Relaxed structures: Fm-3m CaS(100) on Fd-3m MgAl2O4(100)

2 cells of CaS(100) on 1 of MgAl2O4(100), with [010] along [011]; the film is strained by +0.3% and +0.3% in the plane and +0.1% along its normal. The learned potential PET-MAD placed the film on the substrate, for up to three pairs of terminations. DFT then relaxed up to 6 Å on each side of the interface, with the rest of the substrate held and the rest of the film rigid, and the same atoms of each slab alone.

The interface (18 Al, 14 Ca, 9 Mg, 36 O and 14 S atoms), relaxed in r2SCAN+rVV10:
91
Lattice="5.7005 0 0 0 5.7005 0 0 0 51.2" pbc="T T F"
O 1.285 3.203 6.784
O 4.088 4.568 7.333
Al 5.66 3.941 7.418
Mg 2.751 3.095 7.955
O 5.614 1.124 9.029
O 2.785 1.272 9.134
Al 4.183 5.614 9.067
O 0.094 4.374 9.159
Al 1.347 0.054 9.393
O 2.715 4.439 9.404
Mg 0.008 2.702 10.198
O 4.086 0.012 11.077
O 1.56 0.078 11.196
Al 2.87 1.448 11.221
Al 2.835 4.282 11.242
O 1.573 2.844 11.344
O 4.125 2.849 11.322
Mg 5.639 5.698 12.244
O 2.85 1.578 13.135
O 2.85 4.122 13.135
Al 1.425 2.85 13.243
Al 4.275 2.85 13.243
O 0 1.578 13.352
O 0 4.122 13.352
Mg 2.85 0 14.251
O 1.272 2.85 15.15
O 4.429 2.85 15.15
Al 0 1.425 15.259
Al 0 4.275 15.259
O 1.272 0 15.367
O 4.429 0 15.367
Mg 2.85 2.85 16.267
O 0 1.272 17.166
O 0 4.429 17.166
Al 1.425 0 17.274
Al 4.275 0 17.274
O 2.85 1.272 17.383
O 2.85 4.429 17.383
Mg 0 2.85 18.282
O 1.578 0 19.181
O 4.122 0 19.181
Al 2.85 1.425 19.29
Al 2.85 4.275 19.29
O 1.578 2.85 19.398
O 4.122 2.85 19.398
Mg 5.698 5.635 20.289
O 2.86 1.565 21.196
O 2.853 4.132 21.224
O 5.652 1.563 21.321
Al 1.435 2.831 21.297
Al 4.258 2.87 21.308
O 0.011 4.075 21.445
Mg 2.937 0.02 22.401
Al 5.635 1.328 23.112
O 1.284 2.71 23.149
O 4.435 2.779 23.342
O 1.263 0.067 23.449
Al 0.061 4.179 23.421
O 4.569 5.596 23.429
Mg 2.73 2.784 24.55
O 0.943 4.05 25.207
Al 1.513 0.004 25.251
O 2.829 1.067 25.396
S 0.548 0.713 27.312
S 3.426 3.679 27.33
Ca 3.498 0.838 27.439
Ca 0.534 3.549 27.355
Ca 0.598 0.734 30.231
S 3.442 0.768 30.245
S 0.584 3.587 30.207
Ca 3.431 3.619 30.18
S 0.588 0.752 33.047
Ca 3.439 0.752 33.047
Ca 0.588 3.602 33.047
S 3.439 3.602 33.047
Ca 0.588 0.752 35.893
S 3.439 0.752 35.893
S 0.588 3.602 35.893
Ca 3.439 3.602 35.893
S 0.588 0.752 38.739
Ca 3.439 0.752 38.739
Ca 0.588 3.602 38.739
S 3.439 3.602 38.739
Ca 0.592 0.752 41.594
S 3.441 0.752 41.559
S 0.59 3.603 41.559
Ca 3.443 3.602 41.594
Ca 3.443 0.751 44.349
Ca 0.593 3.601 44.349
S 0.593 0.752 44.431
S 3.443 3.602 44.431

The strained slab of Fm-3m CaS(100) alone (14 Ca and 14 S atoms), relaxed in r2SCAN+rVV10:
28
Lattice="5.7005 0 0 0 5.7005 0 0 0 30.24" pbc="T T F"
S 0.596 0.742 6.58
S 3.446 3.592 6.58
Ca 3.446 0.741 6.674
Ca 0.596 3.592 6.674
Ca 0.595 0.742 9.426
S 3.445 0.742 9.448
S 0.595 3.592 9.448
Ca 3.445 3.592 9.426
S 0.594 0.742 12.274
Ca 3.444 0.742 12.274
Ca 0.594 3.592 12.274
S 3.444 3.592 12.274
Ca 0.594 0.742 15.12
S 3.444 0.742 15.12
S 0.594 3.592 15.12
Ca 3.444 3.592 15.12
S 0.594 0.742 17.966
Ca 3.444 0.742 17.966
Ca 0.594 3.592 17.966
S 3.444 3.592 17.966
Ca 0.598 0.743 20.821
S 3.446 0.743 20.786
S 0.596 3.593 20.786
Ca 3.448 3.593 20.821
Ca 3.449 0.741 23.576
Ca 0.599 3.591 23.576
S 0.599 0.743 23.658
S 3.449 3.593 23.658
